Relaxed structures from a DFT study of interstitial H in amorphous Ga-Zn oxide (Ga:Zn = 5:1)

They can include metastable forms and reference structures, such as a clean host or a free molecule. Learned potentials proposed many of the starting structures, and made any amorphous part.

A periodic cell (Ga60HO102Zn12, charge -1), relaxed in r2SCAN:
175
Lattice="12.8936 0 0 0 12.8936 0 0 0 12.8936" pbc="T T T"
O 9.295 1.034 0.136
O 0.502 4.728 0.116
O 0.996 0.117 0.167
Ga 7.476 1.218 0.236
Zn 7.169 7.536 0.235
O 3.793 11.748 0.25
O 11.811 2.318 0.345
O 3.46 5.548 0.289
O 0.227 7.454 0.433
Ga 5.261 5.108 0.558
Ga 12.239 9.372 0.556
O 2.046 2.693 0.662
O 11.525 11.123 0.724
O 3.342 8.855 0.761
Zn 9.975 12.2 0.803
Ga 2.126 4.509 1.004
O 7.824 9.277 1.039
O 10.711 8.341 1.217
O 8.443 4.078 1.305
O 11.097 5.737 1.273
O 5.921 6.675 1.36
Ga 5.108 12.242 1.443
Zn 2.353 0.906 1.53
O 0.769 10.183 1.516
Ga 0.094 11.995 1.521
O 5.458 3.758 1.685
Ga 12.741 6.422 1.926
O 7.25 1.449 2.055
Ga 2.349 9.496 2.142
Ga 11.829 2.104 2.184
Ga 9.874 4.741 2.23
O 11.423 0.297 2.314
Ga 7.091 3.292 2.292
O 8.77 11.886 2.265
O 4.113 0.576 2.403
O 1.369 5.367 2.481
O 6.124 11.261 2.592
Ga 7.915 10.263 2.652
O 1.228 12.799 2.823
O 10.809 3.387 3.008
Ga 10.263 7.732 2.98
Ga 5.739 6.902 3.118
O 1.8 8.016 3.101
O 0.361 2.433 3.341
Ga 7.793 0.144 3.362
O 9.384 6.111 3.398
O 3.291 10.471 3.366
O 12.071 7.343 3.485
Ga 2.47 6.381 3.559
O 9.179 9.076 3.599
O 4.205 6 3.772
O 6.071 8.578 3.794
Zn 5.069 10.227 3.942
O 7.499 3.58 4.048
Ga 10.742 12.816 3.994
Ga 4.621 0.631 4.139
O 9.256 0.991 4.247
Ga 0.817 0.895 4.392
O 7.873 11.122 4.5
O 6.452 0.689 4.551
Zn 12.084 3.437 4.578
O 6.56 6.187 4.614
Ga 0.545 8.113 4.591
O 4.533 2.396 4.711
O 0.554 9.974 4.681
Zn 8.303 5.287 4.838
O 10.684 11.211 4.808
Zn 2.268 11.117 4.863
O 11.933 0.866 5.132
O 1.577 6.573 5.133
Ga 6.388 2.604 5.178
H 1.283 12.426 5.322
Ga 9.268 9.76 5.369
O 3.955 12.363 5.395
Ga 4.894 5.506 5.534
Ga 6.538 8.01 5.565
Ga 9.411 2.165 5.669
O 1.819 1.981 5.781
O 10.392 3.686 5.768
Ga 12.067 10.46 5.757
O 5.878 10.009 6.009
O 12.852 4.353 6.082
O 3.197 4.641 6.148
Ga 7.118 11.48 6.117
Ga 3.52 2.825 6.19
O 8.251 8.095 6.159
O 10.863 9.1 6.201
O 7.744 2.459 6.437
O 5.683 4.016 6.352
Ga 1.487 5.317 6.448
O 5.104 7.105 6.503
O 3.007 9.869 6.511
O 0.369 8.187 6.597
O 8.21 5.315 6.801
Zn 11.399 0.214 6.949
O 8.679 10.771 6.898
Ga 11.307 4.646 7.072
O 10.743 6.415 7.121
O 9.744 1.074 7.161
Ga 3.864 12.809 7.182
O 12.37 11.447 7.29
O 6.792 12.839 7.314
Ga 1.883 8.771 7.425
Ga 4.633 9.919 7.385
Ga 1.295 1.55 7.487
Ga 11.646 7.985 7.461
O 4.088 1.702 7.572
Ga 8.928 6.807 7.605
Ga 6.998 4.26 7.694
O 2.081 12.766 7.809
Ga 8.08 1.258 7.938
O 12.489 1.336 8.145
O 2.835 7.397 8.107
O 1.041 5.488 8.199
O 4.692 11.557 8.241
Ga 4.717 6.965 8.362
Ga 8.688 10.022 8.535
Ga 0.868 11.565 8.482
O 1.891 2.828 8.669
O 5.268 8.717 8.664
O 6.093 5.566 8.759
O 9.013 8.263 8.786
O 7.364 2.819 8.873
O 11.588 4.195 8.887
O 1.432 9.869 8.887
Ga 6.391 12.158 9.058
O 11.998 8.364 9.172
Ga 0.554 3.948 9.343
O 9.056 5.78 9.42
O 7.128 10.505 9.387
O 8.155 0.21 9.531
Ga 2.113 6.334 9.509
Zn 3.47 1.965 9.565
O 10.109 10.773 9.58
Ga 12.367 1.026 9.946
O 3.908 6.097 9.917
O 5.611 0.608 10.077
O 0.45 12.357 10.134
Ga 10.49 4.979 10.204
O 4.812 3.188 10.294
Ga 5.25 4.951 10.321
Ga 11.019 9.304 10.346
Ga 6.418 2.248 10.355
Ga 5.817 9.351 10.364
Zn 8.536 7.282 10.528
Ga 9.462 12.285 10.504
O 1.246 5.067 10.637
Ga 1.103 9.277 10.633
O 10.732 0.778 10.73
O 0.112 2.557 10.749
O 3.113 0.549 10.965
O 1.615 7.529 10.96
O 5.111 10.921 11.078
O 11.406 6.221 11.335
O 9.844 3.73 11.402
O 4.459 8.495 11.369
O 7.235 8.587 11.357
O 2.178 10.532 11.449
O 12.426 9.564 11.541
Ga 4.725 12.665 11.547
O 9.862 8.594 11.593
Ga 1.744 12.331 11.551
Ga 0.324 6.228 11.83
O 7.256 2.588 11.925
O 6.192 5.267 11.863
Ga 10.354 2.119 12.049
O 8.887 11.464 12.042
Zn 8.113 4.441 12.264
Ga 8.494 9.725 12.277
Ga 3.811 10.039 12.264
Zn 3.338 7.322 12.362
Ga 0.505 2.9 12.505
O 8.675 6.396 12.473
Ga 10.41 6.971 12.804
O 6.024 0.129 12.883

A periodic cell (Ga60HO102Zn12, charge -1), relaxed in HSE06:
175
Lattice="12.8936 0 0 0 12.8936 0 0 0 12.8936" pbc="T T T"
O 9.289 1.045 0.118
O 0.506 4.73 0.111
O 1.011 0.107 0.16
Ga 7.476 1.249 0.195
O 3.817 11.755 0.245
O 11.816 2.316 0.35
O 3.455 5.563 0.289
Zn 7.191 7.571 0.277
O 0.241 7.45 0.428
Ga 5.255 5.142 0.55
Ga 12.233 9.386 0.556
O 2.043 2.702 0.656
O 11.523 11.137 0.722
O 3.322 8.878 0.767
Zn 9.968 12.216 0.813
Ga 2.129 4.513 0.996
O 7.856 9.314 1.058
O 10.739 8.334 1.211
O 8.443 4.11 1.299
O 11.102 5.748 1.276
O 5.927 6.689 1.372
Ga 5.127 12.258 1.431
Zn 2.359 0.91 1.526
O 0.751 10.186 1.527
Ga 0.096 12.004 1.51
O 5.452 3.794 1.675
Ga 12.751 6.427 1.918
O 7.256 1.51 2.006
Ga 11.827 2.105 2.191
Ga 9.88 4.748 2.226
Ga 2.327 9.497 2.151
O 11.418 0.304 2.313
Ga 7.081 3.344 2.276
O 8.788 11.927 2.324
O 4.124 0.572 2.401
O 1.376 5.372 2.47
O 6.139 11.27 2.571
Ga 7.952 10.287 2.682
O 1.211 12.822 2.808
O 10.811 3.395 2.997
Ga 10.288 7.717 2.974
Ga 5.719 6.892 3.131
O 1.801 8.013 3.111
Ga 7.812 0.262 3.304
O 0.35 2.438 3.35
O 9.399 6.106 3.399
O 3.273 10.464 3.37
O 12.087 7.329 3.481
Ga 2.465 6.378 3.559
O 9.221 9.057 3.58
O 4.194 5.988 3.778
O 6.018 8.557 3.819
Zn 5.069 10.217 3.865
O 7.484 3.595 4.033
Ga 10.732 12.804 3.984
Ga 4.637 0.618 4.134
O 9.271 1.014 4.24
Ga 0.804 0.893 4.386
O 6.472 0.693 4.503
O 7.858 10.959 4.532
Zn 12.082 3.459 4.572
O 6.542 6.188 4.622
Ga 0.545 8.099 4.601
O 4.544 2.375 4.717
O 0.551 9.953 4.712
Zn 8.286 5.311 4.837
O 10.673 11.21 4.802
Zn 2.278 11.087 4.893
O 11.931 0.842 5.12
O 1.588 6.57 5.136
Ga 6.392 2.61 5.164
H 1.292 12.428 5.316
Ga 9.245 9.701 5.371
O 3.975 12.36 5.393
Ga 4.89 5.5 5.54
Ga 6.508 8.025 5.585
Ga 9.422 2.164 5.678
Ga 12.045 10.46 5.747
O 1.807 1.975 5.785
O 10.413 3.67 5.784
O 12.849 4.386 6.072
O 3.198 4.621 6.136
O 8.238 8.068 6.147
O 5.878 9.963 6.064
Ga 7.133 11.409 6.134
Ga 3.508 2.808 6.172
O 10.866 9.083 6.186
O 5.689 4.012 6.344
O 7.743 2.435 6.412
Ga 1.496 5.312 6.445
O 5.098 7.086 6.521
O 2.995 9.869 6.547
O 0.369 8.153 6.609
O 8.212 5.302 6.808
Zn 11.402 0.213 6.94
O 8.697 10.739 6.916
Ga 11.313 4.652 7.073
O 10.733 6.411 7.137
O 9.743 1.067 7.156
Ga 3.854 12.8 7.174
O 12.361 11.437 7.285
O 6.806 12.803 7.292
Ga 1.865 8.765 7.441
Ga 4.622 9.913 7.416
Ga 1.3 1.536 7.492
Ga 11.638 7.982 7.454
O 4.059 1.692 7.562
Ga 8.92 6.792 7.618
Ga 6.987 4.26 7.69
O 2.074 12.75 7.801
Ga 8.075 1.238 7.913
O 12.495 1.319 8.146
O 2.83 7.408 8.128
O 1.081 5.461 8.199
O 4.691 11.563 8.238
Ga 4.712 6.964 8.373
Ga 0.852 11.562 8.477
Ga 8.681 10.014 8.555
O 1.875 2.804 8.687
O 5.25 8.711 8.694
O 7.357 2.803 8.839
O 6.087 5.555 8.761
O 8.957 8.249 8.787
O 11.601 4.208 8.886
O 1.397 9.865 8.895
Ga 6.391 12.154 9.044
O 11.959 8.364 9.166
Ga 0.56 3.948 9.346
O 9.061 5.781 9.436
O 7.118 10.505 9.389
O 8.158 0.204 9.513
Ga 2.117 6.331 9.516
Zn 3.469 1.969 9.566
O 10.095 10.768 9.599
Ga 12.37 1.029 9.947
O 3.908 6.089 9.914
O 5.626 0.601 10.072
O 0.46 12.368 10.129
Ga 10.496 4.98 10.203
Ga 6.42 2.246 10.324
O 4.821 3.187 10.278
Ga 5.25 4.948 10.321
Ga 11.023 9.313 10.355
Ga 5.817 9.352 10.383
Zn 8.538 7.293 10.542
Ga 9.458 12.293 10.503
O 1.233 5.078 10.636
Ga 1.113 9.282 10.646
O 10.735 0.779 10.729
O 0.106 2.558 10.756
O 3.127 0.548 10.964
O 1.613 7.532 10.959
O 5.106 10.922 11.077
O 11.405 6.222 11.339
O 9.861 3.732 11.403
O 4.47 8.501 11.402
O 7.239 8.611 11.383
O 2.186 10.539 11.446
O 12.433 9.565 11.543
Ga 1.754 12.336 11.539
Ga 4.736 12.664 11.539
O 9.865 8.609 11.599
Ga 0.319 6.231 11.831
O 7.263 2.604 11.883
O 6.186 5.266 11.859
Ga 10.367 2.122 12.045
O 8.894 11.476 12.045
Zn 8.121 4.457 12.254
Ga 8.503 9.74 12.283
Ga 3.814 10.049 12.271
Zn 3.311 7.347 12.378
Ga 0.501 2.908 12.508
O 8.677 6.419 12.482
Ga 10.416 6.974 12.803
O 6.033 0.147 12.873

A periodic cell (Ga60HO102Zn12, charge -1), relaxed in r2SCAN:
175
Lattice="12.8936 0 0 0 12.8936 0 0 0 12.8936" pbc="T T T"
O 11.968 2.523 0.099
O 9.358 1.113 0.176
Ga 7.499 1.16 0.229
O 2.126 2.916 0.204
O 3.767 11.668 0.176
O 0.478 4.999 0.285
Zn 7.219 7.623 0.332
O 1.108 0.03 0.422
O 3.556 5.613 0.541
O 0.236 7.559 0.488
Ga 5.324 5.067 0.597
O 3.413 8.716 0.594
Ga 12.289 9.368 0.62
Zn 10.14 12.311 0.806
Ga 2.175 4.555 1.019
O 11.599 11.104 0.972
O 7.874 9.36 1.128
O 10.685 8.417 1.24
O 11.045 5.873 1.325
Zn 2.309 1.323 1.384
O 8.558 3.997 1.365
O 5.994 6.655 1.353
Ga 4.894 12.374 1.413
O 0.886 10.107 1.574
O 5.55 3.766 1.77
Ga 12.829 6.292 1.847
Ga 0.23 11.9 1.761
Ga 12.176 2.211 1.889
O 7.216 1.408 2.048
Ga 2.48 9.307 2.035
O 11.592 0.467 2.22
O 8.812 11.905 2.19
O 3.868 0.71 2.347
Ga 7.169 3.248 2.337
Ga 9.981 4.702 2.267
O 0.985 2.207 2.647
O 1.41 5.249 2.57
Ga 8.49 10.169 2.689
O 11.3 3.525 2.827
O 5.819 11.874 2.919
Ga 10.45 7.57 2.963
Ga 5.738 6.777 3.102
O 1.978 7.961 3.206
O 3.461 10.37 3.151
Ga 7.78 0.108 3.282
O 9.448 6.047 3.443
O 12.234 7.246 3.458
O 1.032 12.375 3.478
Ga 2.492 6.267 3.626
O 9.57 9.023 3.675
O 4.229 5.851 3.757
O 6.04 8.437 3.845
Ga 10.941 0.287 3.939
Zn 5.203 10.196 3.937
Ga 4.722 0.35 4.002
O 9.277 1.054 4.126
O 7.515 3.387 4.118
Ga 0.926 1.176 4.186
O 7.999 10.846 4.418
O 6.625 5.984 4.538
Zn 2.241 11.065 4.468
Ga 0.633 8.038 4.632
O 4.626 2.122 4.703
Zn 11.858 3.477 4.673
O 0.616 9.9 4.744
O 6.637 0.461 4.773
O 12.095 1.467 4.878
Zn 8.434 5.122 4.921
O 10.985 11.775 5.072
Ga 6.37 2.456 5.248
O 1.564 6.446 5.189
O 3.668 12.335 5.248
O 10.06 3.889 5.375
Ga 4.828 5.351 5.487
Ga 6.617 7.679 5.469
Ga 9.143 9.573 5.474
Ga 9.267 2.248 5.563
O 1.826 1.854 5.683
Ga 12.103 10.482 5.726
O 5.852 10.343 5.858
Ga 7.169 11.696 5.942
O 3.083 4.457 5.986
Ga 3.557 2.682 6.128
O 10.878 9.146 6.148
O 8.215 8.073 6.168
O 12.633 4.261 6.254
O 5.555 3.901 6.376
Ga 1.376 5.135 6.448
O 5.091 6.995 6.376
O 7.697 2.548 6.528
O 3.089 9.662 6.493
O 0.417 8.081 6.672
O 8.665 10.827 6.849
O 7.921 5.487 6.881
Zn 11.164 12.854 6.916
O 9.692 1.104 7.006
O 10.642 6.438 7.131
Ga 3.726 12.709 7.056
Ga 10.958 4.539 7.215
Ga 4.722 9.959 7.247
O 6.874 0.01 7.355
Ga 1.145 1.456 7.372
Ga 11.626 7.983 7.431
O 12.338 11.339 7.356
O 4.046 1.568 7.524
Ga 1.968 8.657 7.488
O 1.943 12.66 7.627
Ga 6.875 4.243 7.717
H 9.786 3.693 7.821
Ga 8.89 6.79 7.752
O 12.359 1.171 8.041
Ga 8.118 1.342 7.985
Ga 4.817 7.046 8.217
O 4.649 11.571 8.164
O 1.283 5.36 8.255
O 2.987 7.337 8.314
O 1.834 2.708 8.522
O 5.475 8.746 8.489
Ga 8.635 10.111 8.51
Ga 0.843 11.491 8.518
O 5.765 5.541 8.79
O 8.859 8.338 8.807
O 7.294 2.888 8.934
O 1.463 9.806 8.895
O 11.717 4.496 9.023
Ga 6.318 12.217 8.986
O 11.889 8.444 9.147
Ga 0.551 3.887 9.264
O 7.126 10.622 9.425
Zn 3.418 1.872 9.504
O 9.005 5.874 9.517
O 8.154 0.351 9.592
Ga 2.163 6.224 9.625
O 10.053 10.842 9.578
Ga 12.346 0.945 9.871
O 5.564 0.608 10.07
O 0.469 12.319 10.175
O 4.736 3.115 10.277
Ga 10.482 5.064 10.251
Ga 5.832 9.401 10.276
Ga 6.378 2.238 10.396
Ga 5.099 4.885 10.417
Ga 10.95 9.368 10.358
Ga 9.424 12.348 10.519
O 0.123 2.482 10.561
O 3.652 5.916 10.606
Zn 8.475 7.383 10.602
Ga 1.009 9.261 10.622
O 10.743 0.78 10.742
O 1.059 4.864 10.8
O 1.412 7.473 10.838
O 3.055 0.51 10.984
O 5.039 10.924 10.986
O 4.405 8.504 11.103
O 9.812 3.778 11.399
O 11.34 6.329 11.405
O 7.169 8.701 11.452
O 2.087 10.484 11.485
Ga 4.694 12.643 11.521
O 9.784 8.679 11.612
O 12.355 9.599 11.569
Ga 1.727 12.3 11.686
Ga 0.252 6.361 11.847
O 6.201 5.166 11.869
Ga 10.4 2.173 12.012
O 7.242 2.554 11.96
Ga 0.574 3.345 12.123
Ga 3.777 9.975 12.134
O 8.923 11.555 12.099
Zn 3.568 7.173 12.209
Zn 8.12 4.433 12.307
Ga 8.453 9.835 12.314
O 8.631 6.439 12.525
Ga 10.347 7.071 12.845
O 5.976 0.124 12.888

A periodic cell (Ga60HO102Zn12, charge -1), relaxed in HSE06:
175
Lattice="12.8936 0 0 0 12.8936 0 0 0 12.8936" pbc="T T T"
O 11.968 2.522 0.101
O 9.354 1.111 0.155
Ga 7.5 1.171 0.218
O 2.117 2.929 0.202
O 3.79 11.664 0.173
O 0.479 5.006 0.273
Zn 7.227 7.634 0.349
O 1.124 0.02 0.421
O 3.565 5.608 0.538
O 0.232 7.562 0.478
Ga 5.33 5.072 0.598
O 3.398 8.723 0.594
Ga 12.285 9.374 0.618
Zn 10.132 12.312 0.814
Ga 2.173 4.569 1.004
O 11.605 11.113 0.967
O 7.893 9.372 1.136
O 10.697 8.412 1.238
O 11.051 5.881 1.325
Zn 2.31 1.333 1.38
O 8.561 4.007 1.368
O 5.994 6.659 1.361
Ga 4.9 12.386 1.41
O 0.878 10.104 1.576
O 5.563 3.773 1.765
Ga 12.83 6.309 1.842
Ga 0.233 11.901 1.752
Ga 12.173 2.215 1.891
O 7.234 1.419 2.038
Ga 2.468 9.3 2.036
O 11.588 0.475 2.222
O 8.82 11.912 2.221
O 3.874 0.717 2.34
Ga 7.174 3.256 2.334
Ga 9.987 4.71 2.261
O 0.982 2.207 2.644
O 1.411 5.265 2.551
Ga 8.497 10.175 2.702
O 11.299 3.532 2.817
O 5.796 11.873 2.921
Ga 10.456 7.571 2.962
Ga 5.722 6.773 3.107
O 1.97 7.958 3.211
O 3.445 10.351 3.158
Ga 7.804 0.146 3.284
O 9.456 6.049 3.437
O 12.236 7.252 3.454
O 1.019 12.385 3.468
Ga 2.482 6.266 3.63
O 9.579 9.02 3.672
O 4.216 5.854 3.764
Ga 10.951 0.302 3.941
O 6.016 8.421 3.86
Zn 5.191 10.189 3.94
Ga 4.726 0.336 3.993
O 9.29 1.067 4.141
O 7.507 3.386 4.112
Ga 0.924 1.183 4.179
O 7.996 10.808 4.429
Zn 2.224 11.075 4.447
O 6.613 5.975 4.533
Ga 0.631 8.04 4.634
O 4.638 2.102 4.707
Zn 11.85 3.489 4.669
O 6.653 0.45 4.762
O 0.607 9.899 4.761
O 12.1 1.488 4.861
Zn 8.432 5.121 4.92
O 11.011 11.805 5.085
Ga 6.376 2.45 5.241
O 1.555 6.441 5.188
O 3.663 12.337 5.24
O 10.057 3.891 5.374
Ga 4.822 5.342 5.486
Ga 6.609 7.659 5.467
Ga 9.13 9.545 5.476
Ga 9.275 2.255 5.582
O 1.823 1.842 5.684
Ga 12.094 10.486 5.734
O 5.839 10.352 5.863
Ga 7.172 11.679 5.938
O 3.08 4.443 5.974
Ga 3.555 2.67 6.111
O 10.875 9.148 6.143
O 12.632 4.281 6.247
O 8.205 8.053 6.158
O 5.553 3.894 6.368
Ga 1.381 5.132 6.448
O 5.092 6.976 6.383
O 7.693 2.536 6.521
O 3.092 9.652 6.526
O 0.418 8.076 6.676
O 7.915 5.481 6.889
O 8.655 10.801 6.85
Zn 11.169 12.859 6.919
O 9.701 1.121 7.023
Ga 3.718 12.701 7.045
O 10.635 6.445 7.135
Ga 10.971 4.554 7.214
O 6.891 0 7.349
Ga 4.725 9.96 7.258
Ga 1.161 1.444 7.379
Ga 11.623 7.986 7.422
O 12.332 11.329 7.368
O 4.019 1.561 7.513
Ga 1.962 8.655 7.504
O 1.941 12.644 7.623
Ga 6.86 4.242 7.714
H 9.796 3.703 7.813
Ga 8.886 6.775 7.764
O 12.376 1.154 8.044
Ga 8.118 1.337 7.982
Ga 4.809 7.047 8.217
O 4.654 11.581 8.153
O 1.311 5.337 8.255
O 2.982 7.333 8.324
O 1.821 2.688 8.544
O 5.461 8.743 8.501
Ga 8.623 10.101 8.514
Ga 0.836 11.49 8.522
O 5.75 5.537 8.79
O 8.809 8.326 8.803
O 7.289 2.884 8.92
O 1.437 9.802 8.904
O 11.724 4.504 9.019
Ga 6.317 12.22 8.975
O 11.852 8.439 9.138
Ga 0.552 3.887 9.267
O 7.116 10.625 9.417
Zn 3.423 1.877 9.509
O 9.015 5.874 9.524
O 8.162 0.351 9.588
Ga 2.162 6.219 9.631
O 10.036 10.833 9.584
Ga 12.352 0.949 9.872
O 5.579 0.605 10.072
Ga 10.487 5.06 10.248
O 0.486 12.333 10.175
O 4.746 3.118 10.268
Ga 5.838 9.405 10.283
Ga 6.382 2.239 10.385
Ga 5.095 4.888 10.42
Ga 10.953 9.375 10.36
Ga 9.423 12.347 10.519
O 0.098 2.494 10.567
O 3.649 5.915 10.611
Zn 8.482 7.389 10.608
Ga 1.019 9.264 10.635
O 10.75 0.773 10.738
O 1.056 4.867 10.797
O 1.397 7.472 10.828
O 3.071 0.509 10.992
O 5.032 10.924 10.976
O 4.427 8.508 11.127
O 9.822 3.771 11.393
O 11.336 6.321 11.408
O 7.177 8.717 11.462
O 2.096 10.487 11.484
Ga 4.708 12.638 11.52
O 9.792 8.682 11.613
O 12.359 9.604 11.564
Ga 1.743 12.302 11.683
Ga 0.245 6.364 11.842
O 7.242 2.555 11.947
O 6.196 5.16 11.87
Ga 10.409 2.168 12.004
Ga 0.567 3.351 12.125
Ga 3.783 9.978 12.139
O 8.935 11.549 12.097
Zn 3.578 7.176 12.217
Zn 8.129 4.434 12.304
Ga 8.464 9.834 12.319
O 8.634 6.45 12.53
Ga 10.352 7.071 12.844
O 5.984 0.13 12.888

A periodic cell (Ga60HO102Zn12, charge -1), relaxed in r2SCAN:
175
Lattice="12.8936 0 0 0 12.8936 0 0 0 12.8936" pbc="T T T"
O 9.317 1.046 0.198
O 0.692 5.018 0.238
O 3.664 11.729 0.155
Ga 7.467 1.167 0.262
O 11.834 2.458 0.346
O 2.102 2.886 0.417
Zn 7.214 7.547 0.367
O 1.052 0.03 0.511
Ga 5.356 5.033 0.463
O 0.036 7.59 0.518
Ga 12.178 9.4 0.643
O 3.347 8.743 0.677
Zn 10.048 12.246 0.847
O 11.545 11.117 0.966
O 7.804 9.325 1.149
Ga 2.414 4.592 1.2
O 8.538 4.005 1.293
O 11.077 5.808 1.318
O 5.827 6.671 1.318
O 10.559 8.398 1.296
Ga 4.766 12.523 1.384
Zn 2.114 1.359 1.622
O 0.776 10.076 1.638
O 5.558 3.751 1.655
Ga 0.167 11.88 1.846
O 7.234 1.425 2.069
Ga 12.72 6.52 2.09
Ga 2.276 9.126 2.089
Ga 11.907 2.104 2.162
Ga 9.933 4.704 2.235
O 8.675 11.891 2.158
Ga 7.166 3.27 2.301
O 11.503 0.316 2.396
O 3.775 0.815 2.383
Ga 8.242 10.212 2.749
O 1.568 7.566 2.829
O 0.719 2.144 2.906
O 5.595 11.862 2.856
O 10.93 3.369 3.041
Ga 10.245 7.669 3.019
O 0.439 5.129 3.132
Ga 5.639 6.845 3.118
Ga 2.306 5.829 3.341
Ga 7.726 0.104 3.387
O 9.409 6.04 3.437
O 3.268 9.962 3.353
O 1.077 12.301 3.548
O 11.979 7.511 3.629
Zn 5.121 10.161 3.607
O 6.118 8.549 3.725
O 4.148 6.003 3.847
O 9.237 9.021 3.773
Ga 4.653 0.522 4.019
O 7.549 3.559 4.057
Ga 10.812 12.847 4.085
O 9.271 0.955 4.26
Zn 12.169 4.186 4.35
O 7.705 11.217 4.324
Ga 0.79 1.036 4.391
O 6.446 0.753 4.606
O 6.572 6.189 4.593
Ga 0.641 7.928 4.628
Zn 2.297 11.014 4.614
O 4.506 2.333 4.676
O 10.796 11.175 4.756
Zn 8.3 5.274 4.886
O 0.727 9.776 4.94
O 1.796 6.518 5.077
O 12.01 0.906 5.194
Ga 6.368 2.588 5.155
O 3.724 12.354 5.259
Ga 4.826 5.496 5.536
Ga 6.55 7.972 5.529
Ga 9.443 2.251 5.596
Ga 9.377 9.39 5.593
O 10.393 3.809 5.698
O 1.784 1.873 5.77
Ga 12.136 10.462 5.755
O 0.001 4.431 6.136
O 6.02 9.884 6.063
Ga 7.186 11.383 6.053
Ga 3.53 2.769 6.154
O 3.174 4.575 6.244
O 8.289 7.94 6.189
O 5.673 3.999 6.314
O 11.027 9.065 6.339
O 7.77 2.491 6.421
Ga 1.52 5.431 6.52
O 5.145 7.074 6.515
O 3.089 9.862 6.547
O 0.49 7.843 6.721
O 8.74 10.647 6.827
O 8.244 5.275 6.853
Zn 11.43 0.255 7.014
O 9.815 1.179 7.122
Ga 11.309 4.617 7.082
Ga 3.79 12.703 7.067
O 10.76 6.395 7.24
O 6.949 12.766 7.248
O 12.411 11.493 7.285
Ga 1.925 8.782 7.396
Ga 4.719 9.848 7.375
Ga 1.303 1.5 7.51
O 4.049 1.593 7.517
Ga 6.998 4.196 7.649
Ga 11.766 7.895 7.575
Ga 8.943 6.727 7.734
O 2.037 12.691 7.748
Ga 8.142 1.27 7.886
O 2.912 7.431 8.125
O 4.76 11.55 8.127
O 12.523 1.335 8.25
O 1.113 5.468 8.331
Ga 4.8 6.942 8.364
Ga 8.688 10.022 8.548
Ga 0.843 11.58 8.587
O 1.937 2.761 8.678
O 6.136 5.517 8.74
O 5.383 8.681 8.675
O 8.968 8.259 8.838
O 7.374 2.783 8.854
O 11.646 4.211 8.908
O 1.39 9.857 8.876
Ga 6.419 12.172 8.965
Ga 0.62 3.888 9.323
O 12.01 8.4 9.278
O 7.152 10.54 9.404
O 8.192 0.238 9.509
Zn 3.535 1.872 9.536
O 9.085 5.796 9.513
Ga 2.203 6.409 9.517
O 10.103 10.797 9.571
O 3.975 6.077 9.91
O 5.613 0.58 10.015
Ga 12.437 1.06 10.067
Ga 10.547 4.985 10.232
Ga 6.462 2.202 10.346
O 4.845 3.14 10.278
Ga 5.306 4.898 10.297
O 0.517 12.398 10.269
Ga 10.971 9.345 10.402
Ga 5.855 9.356 10.371
Ga 9.474 12.314 10.514
Zn 8.517 7.296 10.617
Ga 0.979 9.274 10.612
O 1.526 4.932 10.708
O 10.767 0.787 10.791
O 0.094 2.683 10.797
O 1.463 7.49 10.894
O 3.092 0.519 10.989
O 5.082 10.891 11.074
H 2.268 4.621 11.258
O 4.433 8.483 11.272
O 9.869 3.737 11.406
O 11.454 6.205 11.386
O 7.223 8.63 11.46
O 2.095 10.479 11.467
Ga 4.721 12.642 11.477
O 9.84 8.609 11.649
O 12.359 9.648 11.604
O 6.332 5.209 11.792
Ga 1.816 12.3 11.824
O 7.319 2.511 11.908
Ga 0.322 6.423 11.974
Ga 10.356 2.136 12.088
O 8.94 11.477 12.065
Ga 3.748 9.988 12.201
Zn 8.166 4.419 12.256
Zn 3.703 7.208 12.425
Ga 8.487 9.759 12.364
Ga 0.472 3.235 12.54
O 8.675 6.417 12.543
O 3.615 5.353 12.756
O 5.9 0.203 12.887
Ga 10.409 7.001 12.872
